Relaxed structures: Sr3PbTe4

Films of Sr3PbTe4 with (110) faces were cut to different thicknesses. Each has the bulk's composition, and bare surfaces. Indices refer to the conventional cell of the ordered crystal (P4/mmm). On the cubic axes of the simpler crystal in which Sr and Pb aren't told apart, (110) is of the type {100}. The in-plane lattice was held at the bulk's, and all atoms relaxed.

Sr3PbTe4 (P4/mmm), relaxed in PBEsol:
{"group": "P4/mmm", "cell": {"a": 4.64, "c": 13.172}, "sites": [["Pb", "1b", 0, 0, 0.5], ["Sr", "1a", 0, 0, 0], ["Sr", "2h", 0.5, 0.5, 0.2516], ["Te", "1c", 0.5, 0.5, 0], ["Te", "1d", 0.5, 0.5, 0.5], ["Te", "2g", 0, 0, 0.2523]]}

Sr3PbTe4 (P4/mmm), relaxed in r2SCAN+rVV10:
{"group": "P4/mmm", "cell": {"a": 4.681, "c": 13.281}, "sites": [["Pb", "1b", 0, 0, 0.5], ["Sr", "1a", 0, 0, 0], ["Sr", "2h", 0.5, 0.5, 0.2517], ["Te", "1c", 0.5, 0.5, 0], ["Te", "1d", 0.5, 0.5, 0.5], ["Te", "2g", 0, 0, 0.2523]]}

The (110) surface of Sr3PbTe4 (P4/mmm), 6.6 Å film, relaxed in HSE06:
16
Lattice="13.3399 0 0 0 6.6475 0 0 0 16.2814" pbc="T T F"
Te 0 0 6.365
Te 3.352 3.324 6.386
Te 9.988 3.324 6.386
Sr 3.324 0 6.632
Te 6.67 0 6.554
Sr 10.016 0 6.632
Sr 0 3.324 6.617
Pb 6.67 3.324 6.722
Pb 6.67 0 9.559
Sr 3.324 3.324 9.649
Sr 10.016 3.324 9.649
Sr 0 0 9.665
Te 6.67 3.324 9.727
Te 3.352 0 9.896
Te 9.988 0 9.896
Te 0 3.324 9.917

The (110) surface of Sr3PbTe4 (P4/mmm), 6.6 Å film, relaxed in PBEsol:
16
Lattice="13.1718 0 0 0 6.5625 0 0 0 16.2814" pbc="T T F"
Te 0 0 6.385
Te 3.313 3.281 6.41
Te 9.859 3.281 6.41
Te 6.586 0 6.529
Sr 3.285 0 6.642
Sr 9.887 0 6.642
Sr 0 3.281 6.633
Pb 6.586 3.281 6.756
Pb 6.586 0 9.525
Sr 0 0 9.648
Sr 3.285 3.281 9.64
Sr 9.887 3.281 9.64
Te 6.586 3.281 9.752
Te 3.313 0 9.871
Te 9.859 0 9.871
Te 0 3.281 9.897

The (110) surface of Sr3PbTe4 (P4/mmm), 6.6 Å film, relaxed in r2SCAN:
16
Lattice="13.3639 0 0 0 6.6609 0 0 0 16.2814" pbc="T T F"
Te 0 0 6.365
Te 3.355 3.33 6.387
Te 10.009 3.33 6.387
Te 6.682 0 6.544
Sr 3.33 0 6.623
Sr 10.034 0 6.623
Sr 0 3.33 6.61
Pb 6.682 3.33 6.724
Pb 6.682 0 9.558
Sr 0 0 9.672
Sr 3.33 3.33 9.658
Te 6.682 3.33 9.738
Sr 10.034 3.33 9.658
Te 3.355 0 9.895
Te 10.009 0 9.895
Te 0 3.33 9.916

The (110) surface of Sr3PbTe4 (P4/mmm), 6.6 Å film, relaxed in r2SCAN+rVV10:
16
Lattice="13.281 0 0 0 6.62 0 0 0 16.2814" pbc="T T F"
Te 0 0 6.373
Te 3.337 3.31 6.394
Te 9.944 3.31 6.394
Te 6.64 0 6.543
Sr 3.311 0 6.624
Sr 9.97 0 6.624
Sr 0 3.31 6.61
Pb 6.64 3.31 6.729
Pb 6.64 0 9.553
Sr 0 0 9.671
Sr 3.311 3.31 9.658
Te 6.64 3.31 9.738
Sr 9.97 3.31 9.658
Te 3.337 0 9.887
Te 9.944 0 9.887
Te 0 3.31 9.908

The (110) surface of Sr3PbTe4 (P4/mmm), 9.8 Å film, relaxed in HSE06:
24
Lattice="13.3399 0 0 0 6.6475 0 0 0 19.5629" pbc="T T F"
Te 0 0 6.389
Te 3.365 3.324 6.415
Te 9.974 3.324 6.415
Sr 3.353 0 6.532
Te 6.67 0 6.512
Sr 9.987 0 6.532
Sr 0 3.324 6.528
Pb 6.67 3.324 6.671
Sr 0 0 9.781
Te 3.371 0 9.781
Pb 6.67 0 9.781
Te 9.969 0 9.781
Te 0 3.324 9.781
Sr 3.335 3.324 9.781
Te 6.67 3.324 9.781
Sr 10.005 3.324 9.781
Pb 6.67 3.324 12.891
Sr 3.353 0 13.031
Sr 9.987 0 13.031
Sr 0 3.324 13.035
Te 6.67 0 13.051
Te 3.365 3.324 13.148
Te 9.974 3.324 13.148
Te 0 0 13.174

The (110) surface of Sr3PbTe4 (P4/mmm), 9.8 Å film, relaxed in PBEsol:
24
Lattice="13.1718 0 0 0 6.5625 0 0 0 19.5629" pbc="T T F"
Te 0 0 6.434
Te 6.586 0 6.549
Te 3.319 3.281 6.455
Te 9.853 3.281 6.455
Sr 3.307 0 6.567
Sr 9.865 0 6.567
Sr 0 3.281 6.565
Pb 6.586 3.281 6.701
Sr 0 0 9.781
Te 3.327 0 9.781
Pb 6.586 0 9.781
Te 9.845 0 9.781
Te 0 3.281 9.781
Sr 3.295 3.281 9.781
Te 6.586 3.281 9.781
Sr 9.876 3.281 9.781
Pb 6.586 3.281 12.862
Sr 3.307 0 12.996
Te 6.586 0 13.013
Sr 9.865 0 12.996
Sr 0 3.281 12.998
Te 0 0 13.128
Te 3.319 3.281 13.108
Te 9.853 3.281 13.108

The (110) surface of Sr3PbTe4 (P4/mmm), 9.8 Å film, relaxed in r2SCAN:
24
Lattice="13.3639 0 0 0 6.6609 0 0 0 19.5629" pbc="T T F"
Te 0 0 6.384
Te 3.368 3.33 6.41
Te 9.996 3.33 6.41
Sr 3.358 0 6.523
Te 6.682 0 6.503
Sr 10.006 0 6.523
Sr 0 3.33 6.519
Pb 6.682 3.33 6.666
Sr 0 0 9.781
Te 3.372 0 9.781
Pb 6.682 0 9.781
Te 9.992 0 9.781
Te 0 3.33 9.781
Sr 3.34 3.33 9.781
Te 6.682 3.33 9.781
Sr 10.024 3.33 9.781
Pb 6.682 3.33 12.897
Sr 3.358 0 13.04
Sr 10.006 0 13.04
Sr 0 3.33 13.044
Te 6.682 0 13.06
Te 0 0 13.179
Te 3.368 3.33 13.153
Te 9.996 3.33 13.153

The (110) surface of Sr3PbTe4 (P4/mmm), 9.8 Å film, relaxed in r2SCAN+rVV10:
24
Lattice="13.281 0 0 0 6.62 0 0 0 19.5629" pbc="T T F"
Te 0 0 6.401
Te 3.347 3.31 6.427
Te 9.934 3.31 6.427
Sr 3.337 0 6.533
Te 6.64 0 6.521
Sr 9.944 0 6.533
Sr 0 3.31 6.529
Pb 6.64 3.31 6.679
Sr 0 0 9.781
Te 3.352 0 9.781
Pb 6.64 0 9.781
Te 9.929 0 9.781
Te 0 3.31 9.781
Sr 3.32 3.31 9.781
Te 6.64 3.31 9.781
Sr 9.961 3.31 9.781
Pb 6.64 3.31 12.884
Sr 3.337 0 13.03
Te 6.64 0 13.042
Sr 9.944 0 13.03
Sr 0 3.31 13.033
Te 3.347 3.31 13.136
Te 9.934 3.31 13.136
Te 0 0 13.161

The (110) surface of Sr3PbTe4 (P4/mmm), 13.1 Å film, relaxed in HSE06:
32
Lattice="13.3399 0 0 0 6.6475 0 0 0 22.8443" pbc="T T F"
Te 0 0 6.339
Te 3.348 3.324 6.361
Te 9.991 3.324 6.361
Sr 3.325 0 6.527
Te 6.67 0 6.477
Sr 10.015 0 6.527
Sr 0 3.324 6.526
Pb 6.67 3.324 6.65
Pb 6.67 0 9.537
Sr 0 0 9.705
Sr 3.353 3.324 9.7
Te 6.67 3.324 9.669
Sr 9.987 3.324 9.7
Te 3.374 0 9.782
Te 9.966 0 9.782
Te 0 3.324 9.796
Te 0 0 13.049
Sr 3.353 0 13.145
Sr 9.987 0 13.145
Sr 0 3.324 13.14
Te 3.374 3.324 13.062
Te 9.966 3.324 13.062
Te 6.67 0 13.176
Pb 6.67 3.324 13.307
Pb 6.67 0 16.194
Sr 0 0 16.319
Sr 3.325 3.324 16.317
Sr 10.015 3.324 16.317
Te 6.67 3.324 16.368
Te 3.348 0 16.483
Te 9.991 0 16.483
Te 0 3.324 16.505

The (110) surface of Sr3PbTe4 (P4/mmm), 13.1 Å film, relaxed in PBEsol:
32
Lattice="13.1718 0 0 0 6.5625 0 0 0 22.8443" pbc="T T F"
Te 0 0 6.403
Te 3.311 3.281 6.431
Te 9.861 3.281 6.431
Te 6.586 0 6.53
Sr 3.288 0 6.586
Sr 9.884 0 6.586
Sr 0 3.281 6.587
Pb 6.586 3.281 6.754
Pb 6.586 0 9.598
Sr 0 0 9.727
Sr 3.308 3.281 9.727
Sr 9.864 3.281 9.727
Te 3.328 0 9.805
Te 9.844 0 9.805
Te 0 3.281 9.82
Te 6.586 3.281 9.774
Te 0 0 13.025
Te 3.328 3.281 13.039
Te 9.844 3.281 13.039
Sr 3.308 0 13.117
Te 6.586 0 13.07
Sr 9.864 0 13.117
Sr 0 3.281 13.117
Pb 6.586 3.281 13.246
Pb 6.586 0 16.09
Sr 0 0 16.257
Sr 3.288 3.281 16.259
Te 6.586 3.281 16.314
Sr 9.884 3.281 16.259
Te 3.311 0 16.414
Te 9.861 0 16.414
Te 0 3.281 16.441

The (110) surface of Sr3PbTe4 (P4/mmm), 13.1 Å film, relaxed in r2SCAN:
32
Lattice="13.3639 0 0 0 6.6609 0 0 0 22.8443" pbc="T T F"
Te 0 0 6.334
Te 3.352 3.33 6.356
Te 10.012 3.33 6.356
Sr 3.332 0 6.515
Te 6.682 0 6.462
Sr 10.032 0 6.515
Sr 0 3.33 6.514
Pb 6.682 3.33 6.647
Pb 6.682 0 9.535
Sr 0 0 9.705
Sr 3.359 3.33 9.701
Te 6.682 3.33 9.675
Sr 10.005 3.33 9.701
Te 3.376 0 9.779
Te 9.988 0 9.779
Te 0 3.33 9.791
Te 0 0 13.054
Sr 3.359 0 13.144
Sr 10.005 0 13.144
Sr 0 3.33 13.139
Te 3.376 3.33 13.066
Te 9.988 3.33 13.066
Te 6.682 0 13.169
Pb 6.682 3.33 13.31
Pb 6.682 0 16.197
Sr 0 0 16.33
Sr 3.332 3.33 16.329
Sr 10.032 3.33 16.329
Te 6.682 3.33 16.382
Te 3.352 0 16.488
Te 10.012 0 16.488
Te 0 3.33 16.51

The (110) surface of Sr3PbTe4 (P4/mmm), 13.1 Å film, relaxed in r2SCAN+rVV10:
32
Lattice="13.281 0 0 0 6.62 0 0 0 22.8443" pbc="T T F"
Te 0 0 6.359
Te 3.335 3.31 6.386
Te 9.946 3.31 6.386
Sr 3.315 0 6.535
Te 6.64 0 6.498
Sr 9.966 0 6.535
Sr 0 3.31 6.533
Pb 6.64 3.31 6.692
Pb 6.64 0 9.574
Sr 0 0 9.714
Sr 3.335 3.31 9.715
Te 6.64 3.31 9.721
Sr 9.945 3.31 9.715
Te 3.354 0 9.789
Te 9.927 0 9.789
Te 0 3.31 9.8
Te 0 0 13.044
Sr 3.335 0 13.13
Te 6.64 0 13.123
Sr 9.945 0 13.13
Sr 0 3.31 13.13
Te 3.354 3.31 13.056
Te 9.927 3.31 13.056
Pb 6.64 3.31 13.27
Pb 6.64 0 16.152
Sr 0 0 16.311
Sr 3.315 3.31 16.31
Te 6.64 3.31 16.346
Sr 9.966 3.31 16.31
Te 3.335 0 16.458
Te 9.946 0 16.458
Te 0 3.31 16.485

The (110) surface of Sr3PbTe4 (P4/mmm), 16.4 Å film, relaxed in HSE06:
40
Lattice="13.3399 0 0 0 6.6475 0 0 0 26.1257" pbc="T T F"
Te 0 0 6.321
Te 3.361 3.324 6.354
Te 9.979 3.324 6.354
Sr 3.343 0 6.495
Te 6.67 0 6.498
Sr 9.997 0 6.495
Sr 0 3.324 6.488
Pb 6.67 3.324 6.672
Sr 0 0 9.696
Te 3.367 0 9.745
Pb 6.67 0 9.662
Te 9.973 0 9.745
Sr 3.342 3.324 9.697
Te 6.67 3.324 9.743
Sr 9.998 3.324 9.697
Te 0 3.324 9.75
Te 0 0 13.063
Sr 3.371 0 13.063
Te 6.67 0 13.063
Sr 9.969 0 13.063
Sr 0 3.324 13.063
Te 3.376 3.324 13.063
Pb 6.67 3.324 13.063
Te 9.964 3.324 13.063
Sr 0 0 16.429
Te 3.367 0 16.381
Te 9.973 0 16.381
Te 0 3.324 16.376
Sr 3.342 3.324 16.429
Te 6.67 3.324 16.383
Sr 9.998 3.324 16.429
Pb 6.67 0 16.464
Pb 6.67 3.324 19.453
Sr 3.343 0 19.631
Te 6.67 0 19.628
Sr 9.997 0 19.631
Sr 0 3.324 19.638
Te 0 0 19.805
Te 3.361 3.324 19.772
Te 9.979 3.324 19.772

The (110) surface of Sr3PbTe4 (P4/mmm), 16.4 Å film, relaxed in PBEsol:
40
Lattice="13.1718 0 0 0 6.5625 0 0 0 26.1257" pbc="T T F"
Te 0 0 6.41
Te 3.317 3.281 6.437
Te 9.855 3.281 6.437
Sr 3.3 0 6.573
Te 6.586 0 6.578
Sr 9.871 0 6.573
Sr 0 3.281 6.567
Pb 6.586 3.281 6.756
Sr 0 0 9.741
Pb 6.586 0 9.725
Sr 3.3 3.281 9.741
Sr 9.872 3.281 9.741
Te 3.323 0 9.788
Te 9.849 0 9.788
Te 0 3.281 9.792
Te 6.586 3.281 9.809
Te 0 0 13.063
Sr 3.321 0 13.063
Te 6.586 0 13.063
Sr 9.851 0 13.063
Sr 0 3.281 13.063
Te 3.327 3.281 13.063
Pb 6.586 3.281 13.063
Te 9.845 3.281 13.063
Te 3.323 0 16.338
Te 9.849 0 16.338
Te 0 3.281 16.334
Te 6.586 3.281 16.317
Sr 0 0 16.384
Pb 6.586 0 16.401
Sr 3.3 3.281 16.385
Sr 9.872 3.281 16.385
Pb 6.586 3.281 19.369
Te 6.586 0 19.548
Sr 3.3 0 19.552
Sr 9.871 0 19.552
Sr 0 3.281 19.558
Te 0 0 19.716
Te 3.317 3.281 19.689
Te 9.855 3.281 19.689

The (110) surface of Sr3PbTe4 (P4/mmm), 16.4 Å film, relaxed in r2SCAN:
40
Lattice="13.3639 0 0 0 6.6609 0 0 0 26.1257" pbc="T T F"
Te 0 0 6.311
Te 3.363 3.33 6.343
Te 10.001 3.33 6.343
Sr 3.349 0 6.479
Te 6.682 0 6.48
Sr 10.015 0 6.479
Sr 0 3.33 6.474
Pb 6.682 3.33 6.66
Sr 0 0 9.693
Te 3.369 0 9.739
Pb 6.682 0 9.654
Te 9.995 0 9.739
Te 0 3.33 9.744
Sr 3.348 3.33 9.693
Te 6.682 3.33 9.737
Sr 10.016 3.33 9.693
Te 0 0 13.063
Sr 3.376 0 13.063
Te 6.682 0 13.063
Sr 9.988 0 13.063
Sr 0 3.33 13.063
Te 3.378 3.33 13.063
Pb 6.682 3.33 13.063
Te 9.986 3.33 13.063
Sr 0 0 16.433
Te 3.369 0 16.387
Te 9.995 0 16.387
Te 0 3.33 16.382
Sr 3.348 3.33 16.433
Te 6.682 3.33 16.388
Sr 10.016 3.33 16.433
Pb 6.682 0 16.471
Pb 6.682 3.33 19.466
Sr 3.349 0 19.647
Te 6.682 0 19.645
Sr 10.015 0 19.647
Sr 0 3.33 19.652
Te 0 0 19.815
Te 3.363 3.33 19.783
Te 10.001 3.33 19.783

The (110) surface of Sr3PbTe4 (P4/mmm), 16.4 Å film, relaxed in r2SCAN+rVV10:
40
Lattice="13.281 0 0 0 6.62 0 0 0 26.1257" pbc="T T F"
Te 0 0 6.347
Te 3.344 3.31 6.38
Te 9.937 3.31 6.38
Sr 3.329 0 6.509
Te 6.64 0 6.52
Sr 9.952 0 6.509
Sr 0 3.31 6.501
Pb 6.64 3.31 6.698
Sr 0 0 9.712
Pb 6.64 0 9.688
Sr 3.327 3.31 9.713
Sr 9.954 3.31 9.713
Te 3.349 0 9.758
Te 9.932 0 9.758
Te 0 3.31 9.761
Te 6.64 3.31 9.769
Te 0 0 13.063
Sr 3.351 0 13.063
Te 6.64 0 13.063
Sr 9.93 0 13.063
Sr 0 3.31 13.063
Te 3.356 3.31 13.063
Pb 6.64 3.31 13.063
Te 9.925 3.31 13.063
Sr 0 0 16.414
Te 3.349 0 16.367
Pb 6.64 0 16.437
Te 9.932 0 16.367
Te 0 3.31 16.364
Sr 3.327 3.31 16.412
Te 6.64 3.31 16.357
Sr 9.954 3.31 16.412
Pb 6.64 3.31 19.427
Sr 3.329 0 19.617
Te 6.64 0 19.605
Sr 9.952 0 19.617
Sr 0 3.31 19.624
Te 3.344 3.31 19.746
Te 9.937 3.31 19.746
Te 0 0 19.778
